Relaxed structures: Fm-3m HfO2(110) on P3221 SiO2(10-10)

3 cells of HfO2(110) on 2 of SiO2(10-10), with [001] along [1-210]; the film is strained by +0.7% and −3.2% in the plane and +0.6% along its normal. The learned potential PET-MAD placed the film on the substrate, for up to three pairs of terminations. DFT then relaxed up to 6 Å on each side of the interface, with the rest of the substrate held and the rest of the film rigid, and the same atoms of each slab alone.

The strained slab of Fm-3m HfO2(110) alone (33 Hf and 66 O atoms), relaxed in r2SCAN+rVV10:
99
Lattice="4.874 0 0 0 10.7655 0 0 0 32" pbc="T T F"
O 1.74 1.974 7.006
O 4.112 1.97 7.01
O 1.741 5.562 7.006
O 4.113 5.559 7.01
O 1.74 9.146 7.007
O 4.112 9.153 7.009
Hf 2.92 0.178 7.244
Hf 2.917 3.767 7.244
Hf 2.916 7.355 7.244
Hf 0.483 1.972 8.674
Hf 0.482 5.561 8.675
Hf 0.483 9.149 8.674
O 1.687 0.178 8.835
O 4.14 0.178 8.838
O 1.685 3.768 8.837
O 4.138 3.765 8.836
O 1.686 7.353 8.838
O 4.139 7.356 8.835
O 1.732 1.972 10.626
O 4.171 1.972 10.621
O 1.733 5.56 10.629
O 4.171 5.561 10.619
O 1.731 9.15 10.626
O 4.169 9.149 10.621
Hf 2.932 0.178 10.68
Hf 2.931 3.766 10.68
Hf 2.931 7.355 10.68
O 1.712 0.178 12.417
O 4.149 0.178 12.417
Hf 0.493 1.972 12.417
O 1.712 3.767 12.417
O 4.149 3.767 12.417
Hf 0.493 5.561 12.417
O 1.712 7.355 12.417
O 4.149 7.355 12.417
Hf 0.493 9.149 12.417
Hf 2.93 0.178 14.209
O 1.712 1.972 14.209
O 4.149 1.972 14.209
Hf 2.93 3.767 14.209
O 1.712 5.561 14.209
O 4.149 5.561 14.209
Hf 2.93 7.355 14.209
O 1.712 9.149 14.209
O 4.149 9.149 14.209
O 1.712 0.178 16.001
O 4.149 0.178 16.001
Hf 0.493 1.972 16.001
O 1.712 3.767 16.001
O 4.149 3.767 16.001
Hf 0.493 5.561 16.001
O 1.712 7.355 16.001
O 4.149 7.355 16.001
Hf 0.493 9.149 16.001
Hf 2.93 0.178 17.793
O 1.712 1.972 17.793
O 4.149 1.972 17.793
Hf 2.93 3.767 17.793
O 1.712 5.561 17.793
O 4.149 5.561 17.793
Hf 2.93 7.355 17.793
O 1.712 9.149 17.793
O 4.149 9.149 17.793
O 1.712 0.178 19.585
O 4.149 0.178 19.585
Hf 0.493 1.972 19.585
O 1.712 3.767 19.585
O 4.149 3.767 19.585
Hf 0.493 5.561 19.585
O 1.712 7.355 19.585
O 4.149 7.355 19.585
Hf 0.493 9.149 19.585
Hf 2.931 0.181 21.315
Hf 2.931 3.77 21.315
Hf 2.931 7.358 21.315
O 1.726 1.972 21.379
O 4.164 1.972 21.383
O 1.726 5.56 21.379
O 4.164 5.56 21.383
O 1.726 9.149 21.379
O 4.164 9.149 21.383
O 1.689 0.178 23.166
O 4.142 0.177 23.163
O 1.689 3.766 23.166
O 4.142 3.765 23.163
O 1.689 7.355 23.166
O 4.142 7.354 23.163
Hf 0.486 1.971 23.315
Hf 0.486 5.559 23.315
Hf 0.486 9.148 23.315
Hf 2.922 0.177 24.758
Hf 2.922 3.766 24.758
Hf 2.922 7.354 24.758
O 1.745 1.971 25
O 4.117 1.97 24.994
O 1.745 5.56 25
O 4.117 5.558 24.994
O 1.745 9.148 25
O 4.117 9.146 24.994

The interface (33 Hf, 126 O and 30 Si atoms), relaxed in r2SCAN+rVV10:
189
Lattice="4.874 0 0 0 10.7655 0 0 0 53.76" pbc="T T F"
O 0.984 3.945 7.046
O 0.984 9.328 7.046
O 2.753 0.761 7.285
O 2.753 6.143 7.285
Si 1.468 5.165 7.836
Si 1.468 10.547 7.836
O 0.406 1.032 8.142
Si 3.839 1.584 8.053
O 0.406 6.415 8.142
Si 3.839 6.967 8.053
O 3.558 2.802 8.998
O 3.558 8.185 8.998
O 1.97 4.863 9.4
O 1.97 10.246 9.4
Si 2.636 3.586 10.095
Si 2.636 8.969 10.095
O 1.626 2.47 10.67
O 1.626 7.852 10.67
O 3.572 4.16 11.281
O 3.572 9.543 11.281
O 4.532 1.18 11.805
O 4.532 6.563 11.805
Si 1.129 1.802 12.049
Si 1.129 7.185 12.049
Si 3.569 0 12.35
Si 3.569 5.383 12.35
O 2.092 0.604 12.576
O 2.092 5.987 12.576
O 1.107 2.984 13.145
O 1.107 8.367 13.145
O 4.112 4.779 13.743
O 4.112 10.161 13.743
Si 0.173 3.588 14.311
Si 0.173 8.971 14.311
O 4.112 2.398 14.879
O 4.112 7.781 14.879
O 1.107 4.193 15.477
O 1.107 9.575 15.477
O 2.092 1.19 16.045
O 2.092 6.573 16.045
Si 3.569 1.794 16.271
Si 3.569 7.177 16.271
Si 1.132 0 16.571
Si 1.132 5.383 16.571
O 4.529 0.604 16.797
O 4.529 5.987 16.797
O 3.544 2.984 17.366
O 3.544 8.367 17.366
O 1.675 4.779 17.964
O 1.675 10.161 17.964
Si 2.61 3.588 18.532
Si 2.61 8.971 18.532
O 1.675 2.398 19.1
O 1.675 7.781 19.1
O 3.544 4.193 19.698
O 3.544 9.575 19.698
O 4.529 1.19 20.266
O 4.529 6.573 20.266
Si 1.132 1.794 20.492
Si 1.132 7.177 20.492
Si 3.569 0 20.792
Si 3.569 5.383 20.792
O 2.092 0.604 21.018
O 2.092 5.987 21.018
O 1.107 2.984 21.587
O 1.107 8.367 21.587
O 4.1 4.759 22.184
O 4.136 10.189 22.186
Si 0.169 8.975 22.742
Si 0.14 3.55 22.753
O 4.067 7.788 23.228
O 4.072 2.352 23.313
O 1.065 4.139 23.937
O 1.061 9.512 23.976
O 2.032 6.562 24.239
O 2.078 1.064 24.541
Si 3.493 7.155 24.581
Si 3.526 1.76 24.719
Si 1.087 5.436 24.908
O 4.447 5.961 25.111
Si 1.052 10.71 25.07
O 4.464 0.562 25.25
O 3.423 8.325 25.727
O 3.447 2.992 25.766
O 1.724 4.943 26.32
O 1.412 9.971 26.511
O 1.068 2.463 26.842
Si 2.297 3.485 26.777
O 1.289 7.3 26.846
Si 2.265 8.559 26.827
O 2.654 3.688 28.358
O 2.648 8.893 28.362
Hf 0.836 6.316 28.563
O 4.486 0.854 28.686
Hf 0.81 2.52 28.837
O 0.072 4.511 28.859
Hf 0.846 10.037 28.899
O 2.045 0.888 28.962
O 0.07 8.094 29.009
O 2.427 6.306 29.674
Hf 3.419 4.462 30.376
Hf 3.282 0.914 30.49
Hf 3.426 8.099 30.454
O 4.433 2.624 30.567
O 2.006 2.835 30.612
O 4.646 6.259 30.631
O 2.015 9.728 30.613
O 4.456 9.967 30.591
O 2.216 4.755 32.18
O 2.183 7.846 32.219
O 2.176 0.889 32.307
Hf 0.857 2.677 32.329
O 4.574 8.148 32.339
Hf 0.858 9.895 32.347
O 4.63 0.908 32.416
O 4.595 4.408 32.358
Hf 0.8 6.269 32.412
Hf 3.267 0.899 34.128
O 2.049 2.693 34.128
O 4.486 2.693 34.128
Hf 3.267 4.487 34.128
O 2.049 6.282 34.128
O 4.486 6.282 34.128
Hf 3.267 8.076 34.128
O 2.049 9.87 34.128
O 4.486 9.87 34.128
O 2.049 0.899 35.92
O 4.486 0.899 35.92
Hf 0.83 2.693 35.92
O 2.049 4.487 35.92
O 4.486 4.487 35.92
Hf 0.83 6.282 35.92
O 2.049 8.076 35.92
O 4.486 8.076 35.92
Hf 0.83 9.87 35.92
Hf 3.267 0.899 37.712
O 2.049 2.693 37.712
O 4.486 2.693 37.712
Hf 3.267 4.487 37.712
O 2.049 6.282 37.712
O 4.486 6.282 37.712
Hf 3.267 8.076 37.712
O 2.049 9.87 37.712
O 4.486 9.87 37.712
O 2.049 0.899 39.504
O 4.486 0.899 39.504
Hf 0.83 2.693 39.504
O 2.049 4.487 39.504
O 4.486 4.487 39.504
Hf 0.83 6.282 39.504
O 2.049 8.076 39.504
O 4.486 8.076 39.504
Hf 0.83 9.87 39.504
Hf 3.267 0.899 41.296
O 2.049 2.693 41.296
O 4.486 2.693 41.296
Hf 3.267 4.487 41.296
O 2.049 6.282 41.296
O 4.486 6.282 41.296
Hf 3.267 8.076 41.296
O 2.049 9.87 41.296
O 4.486 9.87 41.296
Hf 0.832 2.696 43.026
Hf 0.832 6.285 43.026
Hf 0.832 9.873 43.026
O 2.065 0.898 43.094
O 4.501 0.898 43.089
O 2.065 4.487 43.094
O 4.501 4.487 43.089
O 2.065 8.075 43.094
O 4.501 8.075 43.089
O 2.042 2.692 44.873
O 4.464 2.693 44.877
O 2.042 6.28 44.873
O 4.464 6.281 44.877
O 2.042 9.869 44.873
O 4.464 9.87 44.877
Hf 3.26 0.897 45.026
Hf 3.26 4.486 45.026
Hf 3.26 8.074 45.026
Hf 0.823 2.693 46.469
Hf 0.823 6.281 46.469
Hf 0.823 9.87 46.469
O 2.018 0.896 46.704
O 4.519 0.898 46.711
O 2.018 4.485 46.704
O 4.519 4.486 46.711
O 2.018 8.073 46.704
O 4.519 8.075 46.711
